Relaxed structures from a DFT study of NO adsorbed on bare Ti(0001)

They can include metastable forms and reference structures, such as a clean host or a free molecule. Learned potentials proposed many of the starting structures, and made any amorphous part.

A slab (NOTi64, net moment 3.5 μB), relaxed in r2SCAN+rVV10 with the first 32 atoms held:
66
Lattice="11.7103 0 0 -5.8552 10.1414 0 0 0 24" pbc="T T F"
Ti 0 1.69 5
Ti 2.928 1.69 5
Ti 5.855 1.69 5
Ti 8.783 1.69 5
Ti -1.464 4.226 5
Ti 1.464 4.226 5
Ti 4.391 4.226 5
Ti 7.319 4.226 5
Ti -2.928 6.761 5
Ti 0 6.761 5
Ti 2.928 6.761 5
Ti 5.855 6.761 5
Ti -4.391 9.296 5
Ti -1.464 9.296 5
Ti 1.464 9.296 5
Ti 4.391 9.296 5
Ti 1.464 0.845 7.313
Ti 4.391 0.845 7.313
Ti 7.319 0.845 7.313
Ti 10.246 0.845 7.313
Ti 0 3.381 7.313
Ti 2.928 3.381 7.313
Ti 5.855 3.381 7.313
Ti 8.783 3.381 7.313
Ti -1.464 5.916 7.313
Ti 1.464 5.916 7.313
Ti 4.391 5.916 7.313
Ti 7.319 5.916 7.313
Ti -2.928 8.451 7.313
Ti 0 8.451 7.313
Ti 2.928 8.451 7.313
Ti 5.855 8.451 7.313
Ti 8.821 1.67 9.733
Ti 1.537 4.234 9.747
Ti 7.319 4.225 9.719
Ti 5.857 6.805 9.733
Ti -1.421 9.356 9.747
Ti 0.008 1.652 9.751
Ti 2.903 1.676 9.77
Ti 5.874 1.786 9.805
Ti -1.472 4.25 9.777
Ti 4.484 4.195 9.805
Ti -2.91 6.742 9.777
Ti -0.09 6.71 9.816
Ti 2.86 6.768 9.753
Ti 1.436 9.233 9.753
Ti -4.421 9.324 9.751
Ti 4.337 9.265 9.779
Ti 7.326 0.766 11.881
Ti 0.05 3.362 11.882
Ti 4.328 5.963 11.882
Ti -2.918 8.505 11.882
Ti 10.274 0.836 11.951
Ti 1.483 0.856 12.002
Ti 4.423 0.899 11.961
Ti 8.765 3.315 11.975
Ti 2.991 3.381 11.962
Ti 1.397 5.896 11.97
Ti 7.253 5.933 11.976
Ti -0.051 8.403 11.97
Ti 2.9 8.436 11.998
Ti 5.861 8.479 11.952
Ti -1.593 5.842 12.088
Ti 5.974 3.449 12.186
N 7.397 4.27 13.217
O 8.63 4.982 13.236

A slab (NOTi64, net moment 4 μB), relaxed in r2SCAN+rVV10 with the first 32 atoms held:
66
Lattice="11.7103 0 0 -5.8552 10.1414 0 0 0 24" pbc="T T F"
Ti 0 1.69 5
Ti 2.928 1.69 5
Ti 5.855 1.69 5
Ti 8.783 1.69 5
Ti -1.464 4.226 5
Ti 1.464 4.226 5
Ti 4.391 4.226 5
Ti 7.319 4.226 5
Ti -2.928 6.761 5
Ti 0 6.761 5
Ti 2.928 6.761 5
Ti 5.855 6.761 5
Ti -4.391 9.296 5
Ti -1.464 9.296 5
Ti 1.464 9.296 5
Ti 4.391 9.296 5
Ti 1.464 0.845 7.313
Ti 4.391 0.845 7.313
Ti 7.319 0.845 7.313
Ti 10.246 0.845 7.313
Ti 0 3.381 7.313
Ti 2.928 3.381 7.313
Ti 5.855 3.381 7.313
Ti 8.783 3.381 7.313
Ti -1.464 5.916 7.313
Ti 1.464 5.916 7.313
Ti 4.391 5.916 7.313
Ti 7.319 5.916 7.313
Ti -2.928 8.451 7.313
Ti 0 8.451 7.313
Ti 2.928 8.451 7.313
Ti 5.855 8.451 7.313
Ti 5.765 1.7 9.735
Ti 8.678 1.652 9.67
Ti 4.418 4.215 9.74
Ti -1.447 4.347 9.673
Ti 3.014 6.726 9.683
Ti 5.948 6.732 9.748
Ti 4.368 9.192 9.68
Ti -1.466 9.347 9.738
Ti 2.781 1.687 9.816
Ti 1.409 4.234 9.801
Ti 7.385 4.232 9.793
Ti 0.013 6.844 9.754
Ti -2.926 6.872 9.778
Ti 1.489 9.257 9.813
Ti -4.501 9.473 9.836
Ti -0.271 1.86 9.98
Ti 9.18 3.155 11.807
Ti 9.95 0.428 11.949
Ti 4.322 0.877 11.939
Ti 7.216 0.851 11.93
Ti 5.985 3.362 11.944
Ti -1.438 5.919 11.931
Ti 4.495 5.908 11.921
Ti 1.546 6.04 11.86
Ti 5.839 8.367 11.933
Ti 3.038 3.416 12.02
Ti 7.447 5.876 11.984
Ti 2.83 8.291 11.999
Ti -0.123 8.496 11.993
Ti -3 8.581 11.953
O -0.64 1.977 12.094
Ti 1.265 1.042 12.271
Ti 0.268 3.653 12.387
N 1.729 2.671 13.152

A slab (NOTi64, net moment 10.7 μB), relaxed in rev-vdW-DF2 with the first 32 atoms held:
66
Lattice="11.6682 0 0 -5.8341 10.1049 0 0 0 23.9136" pbc="T T F"
Ti 0 1.684 4.982
Ti 2.917 1.684 4.982
Ti 5.834 1.684 4.982
Ti 8.751 1.684 4.982
Ti -1.459 4.211 4.982
Ti 1.459 4.211 4.982
Ti 4.375 4.211 4.982
Ti 7.293 4.211 4.982
Ti -2.917 6.737 4.982
Ti 0 6.737 4.982
Ti 2.917 6.737 4.982
Ti 5.834 6.737 4.982
Ti -4.375 9.262 4.982
Ti -1.459 9.262 4.982
Ti 1.459 9.262 4.982
Ti 4.375 9.262 4.982
Ti 1.459 0.842 7.287
Ti 4.375 0.842 7.287
Ti 7.293 0.842 7.287
Ti 10.209 0.842 7.287
Ti 0 3.369 7.287
Ti 2.918 3.369 7.287
Ti 5.834 3.369 7.287
Ti 8.751 3.369 7.287
Ti -1.459 5.895 7.287
Ti 1.459 5.895 7.287
Ti 4.375 5.895 7.287
Ti 7.293 5.895 7.287
Ti -2.917 8.421 7.287
Ti 0 8.421 7.287
Ti 2.918 8.421 7.287
Ti 5.834 8.421 7.287
Ti 5.764 6.747 9.635
Ti 4.34 9.208 9.636
Ti 0.028 1.636 9.655
Ti 2.875 1.662 9.679
Ti 5.797 1.671 9.676
Ti 8.742 1.778 9.72
Ti -1.481 4.2 9.682
Ti 4.449 4.213 9.662
Ti 7.371 4.172 9.724
Ti 1.473 4.267 9.685
Ti 0.044 6.728 9.683
Ti 2.835 6.704 9.724
Ti -2.955 6.8 9.658
Ti -4.414 9.253 9.675
Ti -1.514 9.253 9.68
Ti 1.487 9.338 9.662
Ti 4.38 0.844 11.846
Ti 10.19 0.777 11.763
Ti 7.312 0.91 11.849
Ti 5.909 3.35 11.849
Ti 2.98 3.359 11.779
Ti 4.34 5.868 11.828
Ti 7.223 5.909 11.768
Ti 2.874 8.408 11.832
Ti 5.805 8.401 11.82
Ti 0.017 8.471 11.772
Ti 1.472 0.806 11.869
Ti 0.024 3.322 11.851
Ti -1.493 5.927 11.85
Ti -2.944 8.447 11.87
Ti 8.908 3.445 12.068
Ti 1.378 5.847 12.084
N -0.082 5.005 13.022
O -1.3 4.297 13.243

A slab (NOTi64, net moment 3.7 μB), relaxed in vdW-DF2 with the first 32 atoms held:
66
Lattice="11.8977 0 0 -5.9488 10.3037 0 0 0 24.384" pbc="T T F"
Ti 0 1.717 5.08
Ti 2.975 1.717 5.08
Ti 5.949 1.717 5.08
Ti 8.924 1.717 5.08
Ti -1.487 4.294 5.08
Ti 1.487 4.294 5.08
Ti 4.461 4.294 5.08
Ti 7.436 4.294 5.08
Ti -2.975 6.869 5.08
Ti 0 6.869 5.08
Ti 2.975 6.869 5.08
Ti 5.949 6.869 5.08
Ti -4.461 9.445 5.08
Ti -1.487 9.445 5.08
Ti 1.487 9.445 5.08
Ti 4.461 9.445 5.08
Ti 1.487 0.859 7.43
Ti 4.461 0.859 7.43
Ti 7.436 0.859 7.43
Ti 10.41 0.859 7.43
Ti 0 3.435 7.43
Ti 2.975 3.435 7.43
Ti 5.949 3.435 7.43
Ti 8.924 3.435 7.43
Ti -1.487 6.011 7.43
Ti 1.487 6.011 7.43
Ti 4.461 6.011 7.43
Ti 7.436 6.011 7.43
Ti -2.975 8.586 7.43
Ti 0 8.586 7.43
Ti 2.975 8.586 7.43
Ti 5.949 8.586 7.43
Ti 0.026 1.676 9.847
Ti -3.006 6.924 9.848
Ti 5.886 6.879 9.824
Ti 4.432 9.394 9.825
Ti 2.941 1.695 9.867
Ti 5.921 1.707 9.865
Ti 8.92 1.807 9.91
Ti -1.5 4.287 9.867
Ti 1.504 4.341 9.876
Ti 4.532 4.295 9.851
Ti 7.513 4.258 9.912
Ti 2.9 6.837 9.908
Ti 0.042 6.866 9.875
Ti -4.497 9.434 9.863
Ti -1.534 9.438 9.868
Ti 1.517 9.515 9.851
Ti 10.399 0.788 12
Ti 3.043 3.423 12.015
Ti 7.367 6.034 12.005
Ti 0.02 8.643 12.01
Ti 1.502 0.826 12.095
Ti 4.472 0.862 12.076
Ti 7.458 0.925 12.081
Ti 0.039 3.382 12.101
Ti 6.023 3.418 12.08
Ti 4.427 5.985 12.06
Ti -1.517 6.059 12.098
Ti -2.996 8.611 12.096
Ti 2.936 8.57 12.062
Ti 5.922 8.567 12.053
Ti 9.072 3.509 12.29
Ti 1.424 5.971 12.312
N -0.072 5.109 13.263
O -1.355 4.364 13.488

A slab (NOTi64, net moment 4.9 μB), relaxed in RPBE with the first 32 atoms held:
66
Lattice="11.8731 0 0 -5.9366 10.2824 0 0 0 24.3336" pbc="T T F"
Ti 0 1.714 5.069
Ti 2.969 1.714 5.069
Ti 5.936 1.714 5.069
Ti 8.905 1.714 5.069
Ti -1.484 4.285 5.069
Ti 1.484 4.285 5.069
Ti 4.452 4.285 5.069
Ti 7.421 4.285 5.069
Ti -2.969 6.855 5.069
Ti 0 6.855 5.069
Ti 2.969 6.855 5.069
Ti 5.936 6.855 5.069
Ti -4.452 9.425 5.069
Ti -1.484 9.425 5.069
Ti 1.484 9.425 5.069
Ti 4.452 9.425 5.069
Ti 1.484 0.857 7.415
Ti 4.452 0.857 7.415
Ti 7.421 0.857 7.415
Ti 10.388 0.857 7.415
Ti 0 3.428 7.415
Ti 2.969 3.428 7.415
Ti 5.936 3.428 7.415
Ti 8.905 3.428 7.415
Ti -1.484 5.998 7.415
Ti 1.484 5.998 7.415
Ti 4.452 5.998 7.415
Ti 7.421 5.998 7.415
Ti -2.969 8.569 7.415
Ti 0 8.569 7.415
Ti 2.969 8.569 7.415
Ti 5.936 8.569 7.415
Ti 0.041 1.692 9.83
Ti 2.959 1.677 9.843
Ti -1.491 4.28 9.845
Ti 4.528 4.288 9.849
Ti -2.969 6.901 9.83
Ti 5.883 6.872 9.833
Ti -1.519 9.436 9.843
Ti 4.439 9.37 9.833
Ti 1.524 9.49 9.849
Ti 5.914 1.702 9.861
Ti 8.907 1.799 9.893
Ti 7.496 4.246 9.891
Ti 1.49 4.326 9.854
Ti 0.038 6.84 9.854
Ti 2.891 6.811 9.894
Ti -4.494 9.404 9.866
Ti 10.393 0.795 11.985
Ti 3.014 3.408 11.988
Ti 7.369 6.031 11.985
Ti 0.007 8.615 11.989
Ti 1.502 0.846 12.062
Ti 4.467 0.865 12.076
Ti 7.443 0.919 12.073
Ti 0.002 3.393 12.089
Ti 6.004 3.416 12.071
Ti -1.513 6.016 12.088
Ti 4.408 5.983 12.055
Ti 2.933 8.537 12.056
Ti -2.97 8.589 12.06
Ti 5.911 8.554 12.08
Ti 9.061 3.517 12.227
Ti 1.367 5.932 12.276
N -0.084 5.093 13.264
O -1.31 4.385 13.496

A slab (NOTi64, net moment 10.1 μB), relaxed in rev-vdW-DF2 with the first 32 atoms held:
66
Lattice="11.6682 0 0 -5.8341 10.1049 0 0 0 23.9136" pbc="T T F"
Ti 0 1.684 4.982
Ti 2.917 1.684 4.982
Ti 5.834 1.684 4.982
Ti 8.751 1.684 4.982
Ti -1.459 4.211 4.982
Ti 1.459 4.211 4.982
Ti 4.375 4.211 4.982
Ti 7.293 4.211 4.982
Ti -2.917 6.737 4.982
Ti 0 6.737 4.982
Ti 2.917 6.737 4.982
Ti 5.834 6.737 4.982
Ti -4.375 9.262 4.982
Ti -1.459 9.262 4.982
Ti 1.459 9.262 4.982
Ti 4.375 9.262 4.982
Ti 1.459 0.842 7.287
Ti 4.375 0.842 7.287
Ti 7.293 0.842 7.287
Ti 10.209 0.842 7.287
Ti 0 3.369 7.287
Ti 2.918 3.369 7.287
Ti 5.834 3.369 7.287
Ti 8.751 3.369 7.287
Ti -1.459 5.895 7.287
Ti 1.459 5.895 7.287
Ti 4.375 5.895 7.287
Ti 7.293 5.895 7.287
Ti -2.917 8.421 7.287
Ti 0 8.421 7.287
Ti 2.918 8.421 7.287
Ti 5.834 8.421 7.287
Ti 5.82 1.731 9.643
Ti -2.962 6.753 9.649
Ti 1.382 9.233 9.642
Ti -0.025 1.69 9.715
Ti 2.912 1.711 9.675
Ti 8.811 1.664 9.736
Ti -1.467 4.222 9.691
Ti 1.456 4.213 9.674
Ti 4.394 4.227 9.656
Ti 7.276 4.175 9.662
Ti 2.954 6.715 9.657
Ti 5.787 6.714 9.664
Ti 0.008 6.764 9.665
Ti -1.472 9.24 9.68
Ti -4.356 9.262 9.668
Ti 4.351 9.335 9.723
Ti 4.419 0.819 11.807
Ti 7.262 0.793 11.769
Ti 2.943 3.401 11.829
Ti 5.826 3.357 11.839
Ti 1.45 5.924 11.814
Ti 7.299 5.867 11.801
Ti -1.472 5.969 11.794
Ti -2.898 8.397 11.849
Ti 2.852 8.427 11.782
Ti 1.478 0.808 11.928
Ti -0.015 3.398 11.918
Ti 8.752 3.379 11.922
Ti 4.348 5.867 11.855
Ti -0.031 8.412 11.906
Ti 5.834 8.412 11.9
Ti 10.269 0.869 12.277
N -5.727 10.018 12.907
O -1.467 2.667 12.967

A slab (NOTi64, net moment 3.2 μB), relaxed in vdW-DF2 with the first 32 atoms held:
66
Lattice="11.8977 0 0 -5.9488 10.3037 0 0 0 24.384" pbc="T T F"
Ti 0 1.717 5.08
Ti 2.975 1.717 5.08
Ti 5.949 1.717 5.08
Ti 8.924 1.717 5.08
Ti -1.487 4.294 5.08
Ti 1.487 4.294 5.08
Ti 4.461 4.294 5.08
Ti 7.436 4.294 5.08
Ti -2.975 6.869 5.08
Ti 0 6.869 5.08
Ti 2.975 6.869 5.08
Ti 5.949 6.869 5.08
Ti -4.461 9.445 5.08
Ti -1.487 9.445 5.08
Ti 1.487 9.445 5.08
Ti 4.461 9.445 5.08
Ti 1.487 0.859 7.43
Ti 4.461 0.859 7.43
Ti 7.436 0.859 7.43
Ti 10.41 0.859 7.43
Ti 0 3.435 7.43
Ti 2.975 3.435 7.43
Ti 5.949 3.435 7.43
Ti 8.924 3.435 7.43
Ti -1.487 6.011 7.43
Ti 1.487 6.011 7.43
Ti 4.461 6.011 7.43
Ti 7.436 6.011 7.43
Ti -2.975 8.586 7.43
Ti 0 8.586 7.43
Ti 2.975 8.586 7.43
Ti 5.949 8.586 7.43
Ti 5.939 1.757 9.837
Ti 4.471 4.303 9.847
Ti 7.416 4.267 9.848
Ti -3.015 6.877 9.838
Ti 3.006 6.854 9.847
Ti 1.427 9.42 9.826
Ti -0.016 1.728 9.898
Ti 2.97 1.738 9.864
Ti 8.98 1.694 9.926
Ti -1.489 4.302 9.878
Ti 1.486 4.295 9.861
Ti 5.91 6.848 9.852
Ti 0.008 6.896 9.851
Ti -4.442 9.443 9.858
Ti -1.492 9.43 9.861
Ti 4.443 9.509 9.913
Ti 4.494 0.838 12.043
Ti 7.405 0.807 12.01
Ti 1.476 6.032 12.046
Ti 7.443 5.986 12.04
Ti -1.495 6.086 12.026
Ti 2.912 8.595 12.02
Ti 5.944 3.425 12.068
Ti 2.989 3.459 12.063
Ti 4.437 5.987 12.079
Ti -2.943 8.561 12.065
Ti -0.023 8.581 12.118
Ti 5.95 8.569 12.147
Ti 1.509 0.823 12.172
Ti -0.012 3.469 12.156
Ti 8.913 3.451 12.151
Ti 10.464 0.883 12.533
N -5.852 10.216 13.146
O -1.505 2.718 13.205

A slab (NOTi64, net moment 6.5 μB), relaxed in RPBE with the first 32 atoms held:
66
Lattice="11.8731 0 0 -5.9366 10.2824 0 0 0 24.3336" pbc="T T F"
Ti 0 1.714 5.069
Ti 2.969 1.714 5.069
Ti 5.936 1.714 5.069
Ti 8.905 1.714 5.069
Ti -1.484 4.285 5.069
Ti 1.484 4.285 5.069
Ti 4.452 4.285 5.069
Ti 7.421 4.285 5.069
Ti -2.969 6.855 5.069
Ti 0 6.855 5.069
Ti 2.969 6.855 5.069
Ti 5.936 6.855 5.069
Ti -4.452 9.425 5.069
Ti -1.484 9.425 5.069
Ti 1.484 9.425 5.069
Ti 4.452 9.425 5.069
Ti 1.484 0.857 7.415
Ti 4.452 0.857 7.415
Ti 7.421 0.857 7.415
Ti 10.388 0.857 7.415
Ti 0 3.428 7.415
Ti 2.969 3.428 7.415
Ti 5.936 3.428 7.415
Ti 8.905 3.428 7.415
Ti -1.484 5.998 7.415
Ti 1.484 5.998 7.415
Ti 4.452 5.998 7.415
Ti 7.421 5.998 7.415
Ti -2.969 8.569 7.415
Ti 0 8.569 7.415
Ti 2.969 8.569 7.415
Ti 5.936 8.569 7.415
Ti 2.971 1.718 9.848
Ti 5.915 1.742 9.831
Ti 1.478 4.283 9.848
Ti 2.992 6.828 9.847
Ti -2.983 6.86 9.815
Ti 0.015 6.872 9.836
Ti -4.439 9.413 9.845
Ti -1.476 9.421 9.845
Ti 1.439 9.396 9.809
Ti -0.014 1.721 9.885
Ti 8.962 1.691 9.903
Ti 7.42 4.249 9.852
Ti -1.49 4.282 9.862
Ti 4.473 4.299 9.851
Ti 5.906 6.851 9.855
Ti 4.446 9.483 9.894
Ti 4.464 0.837 12.042
Ti 7.39 0.813 11.984
Ti 2.974 3.444 12.034
Ti 1.466 6.003 12.043
Ti 7.438 5.986 12.018
Ti -1.487 6.06 12.002
Ti -2.935 8.543 12.029
Ti 2.918 8.576 12.003
Ti 1.484 0.813 12.149
Ti 5.938 3.413 12.06
Ti 8.922 3.414 12.14
Ti -0.033 3.451 12.136
Ti 4.437 5.989 12.074
Ti -0.014 8.563 12.076
Ti 5.928 8.589 12.148
Ti 10.465 0.891 12.466
N -5.84 10.214 13.14
O -1.49 2.697 13.192
